Relaxed surfaces of RhFe3Y2Ge4 (P-4m2)

Miller indices refer to the conventional cell with roughly a = 4.0 Å, c = 10.2 Å. A slab's termination, or an adsorbate's site, needn't be the most stable one. Unless it was free, the lattice is the bulk crystal's, which may come from another functional.

A (001) slab (6 Fe, 8 Ge, 2 Rh and 4 Y atoms), relaxed in PBEsol with the first 10 atoms held:
20
Lattice="4.0174 0 0 0 4.0174 0 0 0 33.7323" pbc="T T F"
Y 2.009 0 12.443
Ge 0 2.009 13.731
Rh 0 0 14.977
Fe 2.009 2.009 14.977
Ge 2.009 0 16.222
Y 0 2.009 17.51
Ge 2.009 0 18.78
Fe 0 0 19.907
Fe 2.009 2.009 19.907
Ge 0 2.009 21.034
Y 0 2.009 8.054
Ge 2.009 0 8.75
Fe 0 0 10.019
Fe 2.009 2.009 10.018
Ge 0 2.009 11.179
Y 2.009 0 22.319
Ge 0 2.009 23.591
Rh 0 0 24.799
Fe 2.009 2.009 24.786
Ge 2.009 0 26.013

A (001) slab (12 Fe, 16 Ge, 4 Rh and 8 Y atoms), relaxed in PBEsol with the first 22 atoms held:
40
Lattice="4.0174 0 0 0 8.0348 0 0 0 35.02" pbc="T T F"
Y 0 2.009 12.443
Y 0 6.026 12.443
Ge 2.009 0 13.731
Ge 2.009 4.017 13.731
Rh 0 0 14.977
Fe 2.009 2.009 14.977
Rh 0 4.017 14.977
Fe 2.009 6.026 14.977
Ge 0 2.009 16.222
Ge 0 6.026 16.222
Y 2.009 0 17.51
Y 2.009 4.017 17.51
Ge 0 2.009 18.78
Ge 0 6.026 18.78
Fe 0 0 19.907
Fe 2.009 2.009 19.907
Fe 0 4.017 19.907
Fe 2.009 6.026 19.907
Ge 2.009 0 21.034
Ge 2.009 4.017 21.034
Y 0 2.009 22.303
Y 0 6.026 22.303
Y 2.009 0 8.154
Ge 0 2.08 8.878
Ge 0 5.955 8.878
Fe 0 0 10.026
Fe 2.009 2.021 10.046
Fe 2.009 6.014 10.046
Fe 0 4.017 10.096
Ge 2.009 0 11.192
Ge 2.009 4.017 11.187
Ge 2.009 0 23.622
Ge 2.009 4.017 23.568
Rh 0 0 24.839
Fe 2.009 2.014 24.848
Rh 0 4.017 24.806
Fe 2.009 6.021 24.848
Ge 0 1.964 26.164
Ge 0 6.071 26.164
Y 2.009 4.017 26.845

A (103) slab (15 Fe, 20 Ge, 5 Rh and 10 Y atoms), relaxed in PBEsol with the first 14 atoms held:
50
Lattice="4.0174 0 0 0 15.5717 0 0 0 26.7473" pbc="T T F"
Fe 2.009 1.567 11.466
Rh 0 9.353 11.466
Fe 0 0.012 12.738
Fe 2.009 7.798 12.738
Ge 2.009 5.455 13.045
Ge 0 13.316 13.137
Y 0 3.084 13.321
Y 2.009 10.957 13.427
Ge 2.009 0.726 13.61
Ge 0 8.587 13.702
Rh 0 6.243 14.01
Fe 2.009 14.029 14.01
Fe 2.009 4.689 15.282
Fe 0 12.474 15.282
Ge 0 3.534 7.8
Ge 2.009 11.408 7.897
Fe 2.009 13.782 8.102
Ge 2.009 6.974 8.284
Ge 0 14.883 8.32
Fe 0 5.734 8.411
Y 0 9.268 8.428
Y 2.009 1.538 8.484
Fe 2.009 4.646 8.807
Rh 0 12.443 8.851
Fe 0 3.166 10.129
Fe 2.009 10.864 10.211
Ge 2.009 8.509 10.496
Ge 0 0.854 10.578
Y 2.009 14.043 10.831
Y 0 6.223 10.915
Ge 2.009 3.841 11.025
Ge 0 11.698 11.111
Ge 2.009 2.347 15.605
Ge 0 10.203 15.731
Y 2.009 7.826 15.829
Y 0 15.562 15.936
Ge 2.009 13.197 16.157
Ge 0 5.512 16.26
Rh 0 3.153 16.556
Fe 2.009 10.883 16.638
Fe 2.009 1.645 17.862
Fe 0 9.384 17.945
Ge 2.009 14.808 18.221
Y 2.009 4.805 18.305
Fe 2.009 8.312 18.345
Y 0 12.47 18.265
Ge 0 7.056 18.463
Rh 0 0.158 18.933
Ge 0 2.538 18.895
Ge 2.009 10.503 18.966

A (104) slab (15 Fe, 20 Ge, 5 Rh and 10 Y atoms), relaxed in PBEsol with the first 15 atoms held:
50
Lattice="4.0174 0 0 0 18.8535 0 0 0 25.8164" pbc="T T F"
Ge 2.009 11.748 11.773
Y 0 14.125 11.805
Fe 2.009 0.02 11.863
Fe 2.009 9.447 11.863
Ge 2.009 16.51 11.852
Ge 0 0.672 12.925
Fe 0 7.735 12.914
Rh 0 17.162 12.914
Y 2.009 3.057 12.972
Ge 0 5.433 13.004
Ge 2.009 8.324 13.874
Y 0 10.7 13.906
Fe 2.009 6.023 13.964
Ge 2.009 13.086 13.953
Fe 2.009 15.45 13.964
Ge 2.009 4.476 7.834
Fe 2.009 6.799 7.93
Ge 0 7.723 8.468
Ge 0 11.988 8.612
Rh 0 5.28 8.823
Y 2.009 9.898 8.948
Fe 0 14.173 9.256
Ge 2.009 15.328 9.451
Ge 2.009 1.005 9.672
Fe 2.009 12.929 9.689
Fe 2.009 3.384 9.852
Y 0 17.563 9.918
Rh 0 1.674 10.784
Ge 0 4.04 10.837
Y 2.009 6.485 10.756
Fe 0 11.177 10.82
Ge 0 8.854 10.892
Rh 0 13.733 15.004
Ge 0 16.114 15.039
Y 2.009 18.49 14.96
Ge 0 2.023 15.131
Fe 0 4.344 15.053
Y 0 7.23 15.788
Fe 2.009 2.633 16.104
Ge 2.009 5.031 16.096
Ge 2.009 9.602 16.115
Fe 2.009 12.045 16.07
Rh 0 10.411 16.938
Y 2.009 15.095 16.954
Fe 0 0.821 17.181
Ge 0 12.769 17.22
Ge 0 17.284 17.413
Fe 2.009 18.475 17.542
Y 0 3.695 17.789
Ge 2.009 1.749 18.33

A (102) slab (12 Fe, 16 Ge, 4 Rh and 8 Y atoms), relaxed in PBEsol with the first 12 atoms held:
40
Lattice="4.0174 0 0 0 12.7192 0 0 0 27.774" pbc="T T F"
Ge 2.009 12.339 12.263
Ge 0 9.323 12.396
Fe 2.009 3.837 13.108
Fe 2.009 10.196 13.108
Y 2.009 7.07 13.152
Ge 2.009 1.602 13.879
Ge 0 4.802 13.895
Y 0 12.054 14.622
Rh 0 2.568 14.666
Fe 0 8.927 14.666
Ge 2.009 9.801 15.378
Ge 0 6.785 15.511
Ge 2.009 6.354 7.656
Rh 0 7.366 8.377
Y 0 4.295 8.6
Ge 2.009 2.069 8.909
Ge 0 11.336 9.113
Fe 0 0.884 9.34
Fe 2.009 12.627 9.912
Fe 2.009 6.301 9.996
Y 2.009 9.475 10.073
Ge 0 7.32 10.745
Ge 2.009 4.049 10.777
Rh 0 5.089 11.549
Fe 0 11.486 11.467
Y 0 1.92 11.662
Y 2.009 4.509 16.137
Fe 2.009 1.362 16.224
Fe 2.009 7.65 16.302
Ge 2.009 11.86 16.916
Ge 0 2.349 17.021
Rh 0 0.082 17.793
Y 0 9.65 17.759
Fe 0 6.448 17.888
Fe 2.009 5.482 18.509
Ge 2.009 7.755 18.645
Ge 0 4.254 18.875
Y 2.009 1.918 19.099
Fe 2.009 11.58 19.225
Ge 0 11.97 20.126
